Relaxed structures from a DFT study of Ni on Ge's site in GeO2 (P42/mnm)

They can include metastable forms and reference structures, such as a clean host or a free molecule. Learned potentials proposed many of the starting structures, and made any amorphous part.

A periodic cell (Ge47NiO96), relaxed in r2SCAN:
144
Lattice="0 8.8232 8.6103 8.8232 0 -8.6103 0 8.8232 -8.6103" pbc="T T T"
O 7.474 7.47 -14.348
Ge 6.616 6.618 -12.914
O 5.266 7.968 -12.915
O 7.968 9.678 -12.915
Ge 8.819 4.408 -11.473
O 7.472 7.473 -11.48
Ge 4.413 8.825 -11.479
O 5.762 10.174 -11.481
O 7.472 11.884 -11.481
Ge 8.821 13.233 -11.479
O 7.969 5.271 -10.045
Ge 6.617 6.616 -10.045
O 5.268 7.968 -10.045
O 3.556 9.679 -10.045
O 7.967 9.68 -10.045
Ge 6.617 11.029 -10.045
O 5.268 12.379 -10.045
O 7.967 14.09 -10.045
Ge 8.809 0.014 -8.606
O 7.467 3.056 -8.612
Ge 4.425 4.398 -8.606
Ge 8.819 4.408 -8.617
O 5.763 5.762 -8.609
O 3.06 7.472 -8.614
O 7.472 7.473 -8.61
Ge 4.413 8.825 -8.61
O 5.762 10.174 -8.609
O 7.472 11.884 -8.609
Ge 8.821 13.233 -8.61
O 7.968 0.855 -7.168
Ge 6.617 2.206 -7.186
O 5.266 3.557 -7.168
O 3.556 5.267 -7.177
O 7.963 5.261 -7.178
Ge 2.206 6.617 -7.175
Ge 6.616 6.618 -7.175
O 0.855 7.968 -7.177
O 5.266 7.968 -7.175
O 3.556 9.678 -7.175
O 7.968 9.678 -7.174
Ge 2.206 11.028 -7.175
Ge 6.617 11.029 -7.171
O 5.266 12.38 -7.174
O 7.968 14.091 -7.175
Ge 6.619 15.44 -7.175
O 5.762 1.351 -5.742
O 3.058 3.063 -5.738
O 7.472 3.061 -5.742
Ge 4.408 4.415 -5.738
Ge 8.821 4.41 -5.741
O 1.349 5.761 -5.738
O 5.76 5.765 -5.738
O 3.062 7.474 -5.738
O 7.474 7.47 -5.741
Ge 0.003 8.82 -5.738
Ge 4.413 8.825 -5.739
O 1.353 10.172 -5.738
O 5.762 10.174 -5.737
O 3.058 11.886 -5.741
O 7.472 11.884 -5.737
Ge 4.408 13.238 -5.741
Ge 8.821 13.233 -5.739
O 5.76 14.589 -5.741
O 3.556 0.855 -4.304
Ge 2.206 2.204 -4.304
Ge 6.617 2.206 -4.308
O 5.266 3.557 -4.305
O 3.555 5.268 -4.303
O 7.968 5.267 -4.304
Ge 2.205 6.618 -4.303
Ge 6.619 6.617 -4.304
O 0.856 7.967 -4.303
O 5.272 7.974 -4.301
O 3.562 9.684 -4.301
O 7.968 9.678 -4.311
Ge 2.205 11.031 -4.304
Ge 6.617 11.029 -4.293
O 0.855 12.38 -4.304
O 5.266 12.38 -4.311
O 3.556 14.09 -4.303
O 7.963 14.084 -4.301
O 3.061 3.061 -2.87
Ge 4.412 4.411 -2.869
O 1.349 5.761 -2.869
O 5.762 5.762 -2.87
O 3.062 7.474 -2.869
O 7.472 7.473 -2.87
Ge -0.001 8.824 -2.869
Ge 4.415 8.827 -2.863
Ge 8.809 8.837 -2.873
O 1.35 10.174 -2.87
O 5.767 10.179 -2.867
O 3.061 11.884 -2.87
O 7.467 11.879 -2.867
Ge 4.425 13.221 -2.873
O 1.351 14.586 -2.865
O 5.763 14.585 -2.87
O 3.06 16.295 -2.865
Ge 2.204 2.206 -1.434
O 0.859 3.558 -1.434
O 3.556 5.267 -1.434
Ge 2.206 6.618 -1.434
Ge 6.617 6.619 -1.434
O 0.855 7.968 -1.434
O 5.265 7.964 -1.434
O 3.552 9.677 -1.434
O 7.948 9.698 -1.434
Ge 2.207 11.029 -1.434
Ni 6.617 11.029 -1.434
O 0.855 12.379 -1.434
O 5.286 12.36 -1.434
O 3.574 14.072 -1.434
Ge 2.206 15.441 -1.434
O 0.837 16.809 -1.434
O 1.35 1.351 0.001
O 3.061 3.061 0.001
Ge 4.412 4.411 0
O 1.349 5.761 0
O 5.762 5.762 0.001
O 3.062 7.474 0
O 7.472 7.473 0.001
Ge -0.001 8.824 0
Ge 4.415 8.827 -0.006
O 1.35 10.174 0.001
O 5.767 10.179 -0.002
O 3.061 11.884 0.001
O 1.351 14.586 -0.004
O 0.849 3.551 1.432
O 3.555 5.268 1.434
Ge 2.206 6.617 1.434
O 0.856 7.967 1.434
O 5.272 7.974 1.432
O 3.562 9.684 1.432
Ge 2.205 11.031 1.435
O 0.855 12.38 1.436
O 1.349 5.761 2.869
O 3.062 7.474 2.869
Ge 0.003 8.82 2.869
Ge 4.413 8.825 2.87
O 1.353 10.172 2.869
Ge 2.206 6.617 4.306
O 0.855 7.968 4.308
O 0.849 12.375 4.309
O 1.35 10.175 5.74

A periodic cell (Ge47NiO96, charge -1, net moment 1 μB), relaxed in r2SCAN:
144
Lattice="0 8.8232 8.6103 8.8232 0 -8.6103 0 8.8232 -8.6103" pbc="T T T"
O 7.473 7.474 -14.352
O 7.964 5.27 -12.912
Ge 6.617 6.618 -12.916
O 5.269 7.965 -12.912
O 7.973 9.684 -12.918
Ge 6.619 11.03 -12.914
Ge 8.82 4.415 -11.465
O 7.477 7.478 -11.489
Ge 4.414 8.821 -11.464
Ge 8.821 8.822 -11.481
O 5.78 10.17 -11.484
O 7.477 11.887 -11.479
O 7.934 5.301 -10.044
Ge 6.617 6.618 -10.044
O 5.3 7.935 -10.044
O 3.612 9.622 -10.044
O 7.972 9.682 -10.044
Ge 6.614 11.03 -10.044
O 5.272 12.381 -10.044
O 7.968 14.089 -10.044
O 7.453 3.065 -8.604
Ge 4.412 4.413 -8.607
Ge 8.82 4.415 -8.624
O 5.757 5.758 -8.599
O 3.064 7.454 -8.604
O 7.477 7.478 -8.599
Ge 4.414 8.821 -8.624
Ge 8.821 8.822 -8.607
O 1.346 10.17 -8.596
O 5.78 10.17 -8.604
O 3.064 11.888 -8.597
O 7.477 11.888 -8.609
O 7.962 0.855 -7.173
Ge 6.614 2.205 -7.174
O 5.26 3.551 -7.17
O 3.55 5.261 -7.17
O 7.964 5.27 -7.177
Ge 2.204 6.615 -7.174
Ge 6.617 6.618 -7.172
O 0.854 7.963 -7.173
O 5.27 7.965 -7.177
O 3.563 9.671 -7.176
O 7.973 9.684 -7.17
Ge 2.205 11.029 -7.204
Ge 6.619 11.03 -7.175
O 5.271 12.381 -7.173
O 7.968 14.09 -7.171
Ge 6.617 15.441 -7.18
O 5.764 1.349 -5.739
O 3.059 3.06 -5.732
O 7.47 3.063 -5.74
Ge 4.408 4.409 -5.735
O 1.348 5.765 -5.739
O 5.761 5.762 -5.736
O 3.062 7.471 -5.74
O 7.473 7.474 -5.736
Ge 0.003 8.827 -5.743
Ge 4.41 8.824 -5.747
O 1.351 10.176 -5.746
O 5.764 10.173 -5.739
O 3.059 11.883 -5.746
O 7.47 11.886 -5.739
Ge 4.407 13.232 -5.743
O 5.761 14.585 -5.742
O 3.563 0.848 -4.302
Ge 2.205 2.206 -4.274
O 0.847 3.564 -4.302
O 5.271 3.558 -4.305
O 3.557 5.272 -4.305
O 7.968 5.266 -4.307
Ge 2.206 6.62 -4.304
Ge 6.617 6.618 -4.298
O 0.86 7.974 -4.308
O 5.265 7.969 -4.307
O 3.555 9.679 -4.307
O 7.963 9.678 -4.305
Ge 2.205 11.029 -4.314
Ge 6.614 11.028 -4.304
O 0.855 12.38 -4.307
O 5.26 12.375 -4.308
O 3.55 14.085 -4.308
Ge 2.204 15.438 -4.304
O 3.064 3.065 -2.882
Ge 4.391 4.392 -2.865
O 1.346 5.782 -2.874
O 5.759 5.759 -2.868
O 3.063 7.478 -2.869
O 7.475 7.476 -2.868
Ge 4.411 8.824 -2.871
O 1.351 10.175 -2.872
O 5.756 10.171 -2.869
O 3.06 11.884 -2.872
O 7.453 11.888 -2.874
Ge -0.001 13.235 -2.871
Ge 4.412 13.236 -2.871
O 1.347 14.58 -2.869
O 5.757 14.581 -2.879
O 3.064 16.277 -2.874
Ni 2.205 2.206 -1.434
O 0.798 3.613 -1.434
O 3.556 5.273 -1.434
Ge 2.205 6.615 -1.434
Ge 6.617 6.618 -1.434
O 0.858 7.973 -1.434
O 5.265 7.969 -1.434
O 3.554 9.681 -1.434
O 7.961 9.678 -1.434
Ge 2.205 11.029 -1.434
Ge 6.62 11.029 -1.434
O 0.856 12.378 -1.434
O 5.261 12.376 -1.434
O 3.552 14.086 -1.434
Ge 2.205 15.444 -1.434
O 0.854 16.786 -1.434
Ge 0.019 0.02 -0.003
Ge 4.391 4.392 -0.003
O 1.346 5.782 0.006
O 5.758 5.759 0
O 3.063 7.478 0.001
O 7.475 7.476 0
Ge 4.411 8.824 0.003
O 1.351 10.175 0.004
O 5.756 10.171 0.001
O 3.06 11.884 0.004
Ge -0.001 13.235 0.003
O 1.347 14.58 0.001
O 0.847 3.564 1.434
O 3.556 5.272 1.437
Ge 2.206 6.62 1.436
O 0.86 7.974 1.44
O 5.265 7.969 1.439
O 3.555 9.679 1.44
Ge 2.205 11.029 1.446
O 0.855 12.38 1.44
Ge 0 4.411 2.863
O 1.348 5.765 2.871
O 3.062 7.471 2.872
Ge 0.003 8.827 2.875
Ge 4.41 8.824 2.879
O 1.351 10.176 2.878
Ge 0 13.234 2.879
O 0.854 7.964 4.305
Ge 0.019 8.844 5.745
O 1.347 10.171 5.729

A periodic cell (Ge47NiO96, charge -2, net moment 2 μB), relaxed in r2SCAN:
144
Lattice="0 8.8232 8.6103 8.8232 0 -8.6103 0 8.8232 -8.6103" pbc="T T T"
O 7.459 7.46 -14.345
O 7.971 5.272 -12.917
O 5.271 7.972 -12.917
O 7.967 9.679 -12.905
Ge 6.62 11.026 -12.913
Ge 8.815 4.413 -11.48
O 7.47 7.472 -11.48
Ge 4.412 8.816 -11.48
O 5.764 10.17 -11.477
O 7.476 11.882 -11.477
O 3.574 9.677 -10.051
O 5.271 12.375 -10.052
O 7.969 14.072 -10.051
O 7.964 5.276 -10.043
Ge 6.617 6.618 -10.046
O 5.275 7.965 -10.043
O 7.968 9.678 -10.044
Ge 6.615 11.032 -10.044
O 7.468 3.067 -8.609
Ge 4.411 4.412 -8.609
Ge 8.814 4.399 -8.609
O 5.765 5.765 -8.609
O 3.066 7.469 -8.609
O 7.474 7.475 -8.609
Ge 4.398 8.815 -8.609
O 5.764 10.17 -8.609
O 7.476 11.882 -8.609
Ge 6.652 2.171 -7.163
O 5.269 3.554 -7.175
O 3.552 5.27 -7.175
O 7.964 5.276 -7.175
Ge 6.617 6.618 -7.172
Ge 2.17 6.653 -7.163
O 5.275 7.965 -7.175
O 3.574 9.677 -7.167
O 7.968 9.678 -7.174
Ge 2.202 11.027 -7.191
Ge 6.615 11.032 -7.174
O 5.271 12.375 -7.166
O 7.969 14.072 -7.167
Ge 6.619 15.444 -7.191
O 7.932 0.891 -7.079
O 0.89 7.933 -7.079
Ge -0.001 8.824 -5.776
O 5.724 1.374 -5.719
O 3.059 3.06 -5.733
O 7.449 3.099 -5.719
Ge 4.411 4.412 -5.745
Ge 8.815 4.413 -5.738
O 1.373 5.725 -5.719
O 5.763 5.764 -5.733
O 3.098 7.45 -5.719
O 7.471 7.472 -5.738
Ge 4.412 8.816 -5.738
O 1.363 10.188 -5.735
O 5.764 10.17 -5.74
O 3.065 11.889 -5.746
O 7.476 11.882 -5.74
Ge 4.411 13.235 -5.738
O 5.757 14.581 -5.746
Ge 2.205 2.206 -4.293
O 5.265 3.558 -4.299
O 3.557 5.266 -4.299
O 7.971 5.272 -4.301
Ge 2.202 6.621 -4.302
Ge 6.617 6.618 -4.292
O 0.854 7.969 -4.295
O 5.271 7.972 -4.301
O 3.551 9.675 -4.307
O 7.968 9.679 -4.313
Ge 2.205 11.029 -4.315
Ge 6.62 11.026 -4.305
O 0.851 12.375 -4.307
O 5.264 12.382 -4.308
O 3.557 14.089 -4.308
Ge 6.617 15.441 -4.315
O 3.065 3.066 -2.861
Ge 4.411 4.412 -2.869
O 1.346 5.765 -2.867
O 5.757 5.758 -2.861
O 3.058 7.477 -2.867
O 7.459 7.46 -2.872
Ge -0.001 8.823 -2.879
Ge 4.41 8.831 -2.87
O 1.351 10.176 -2.869
O 5.724 10.197 -2.889
O 3.059 11.883 -2.874
O 7.449 11.922 -2.889
Ge 0.007 13.235 -2.87
Ge 4.411 13.235 -2.863
O 1.373 14.548 -2.889
O 5.763 14.587 -2.874
O 3.098 16.273 -2.889
O 7.932 9.715 -1.529
O 0.89 16.756 -1.529
Ge 2.202 2.203 -1.417
O 0.853 3.575 -1.441
O 3.55 5.272 -1.442
Ge 2.207 6.616 -1.433
Ge 6.619 6.621 -1.417
O 0.854 7.969 -1.434
O 5.248 7.97 -1.441
O 3.547 9.682 -1.432
Ge 2.205 11.029 -1.436
Ge 6.652 10.995 -1.444
O 0.858 12.371 -1.432
O 5.269 12.377 -1.433
O 3.552 14.094 -1.433
Ge 2.17 15.476 -1.444
Ni 0 0 0.001
O 1.409 1.41 0.001
O 3.096 3.097 0.001
Ge 4.411 4.412 0.001
O 5.726 5.727 0.001
O 1.346 5.765 0.001
O 7.413 7.414 0.001
O 3.058 7.477 0.001
Ge -0.001 8.824 0.001
Ge 4.424 8.832 0.001
O 1.348 10.172 0.001
O 5.756 10.178 0.001
O 3.057 11.882 0.001
Ge 0.008 13.248 0.001
O 1.354 14.58 0.001
O 0.853 3.575 1.443
O 3.55 5.272 1.445
Ge 2.207 6.616 1.436
O 0.854 7.969 1.436
O 5.248 7.97 1.443
O 3.547 9.682 1.435
Ge 2.205 11.03 1.439
O 0.858 12.371 1.435
O 1.346 5.765 2.87
O 3.058 7.477 2.87
Ge -0.001 8.824 2.881
Ge 4.41 8.831 2.873
O 1.351 10.176 2.872
Ge 0.007 13.235 2.873
Ge 2.202 6.621 4.305
O 0.854 7.969 4.298
O 3.551 9.675 4.31
O 0.851 12.375 4.31
O 1.363 10.188 5.738
Ge -0.001 8.824 5.779
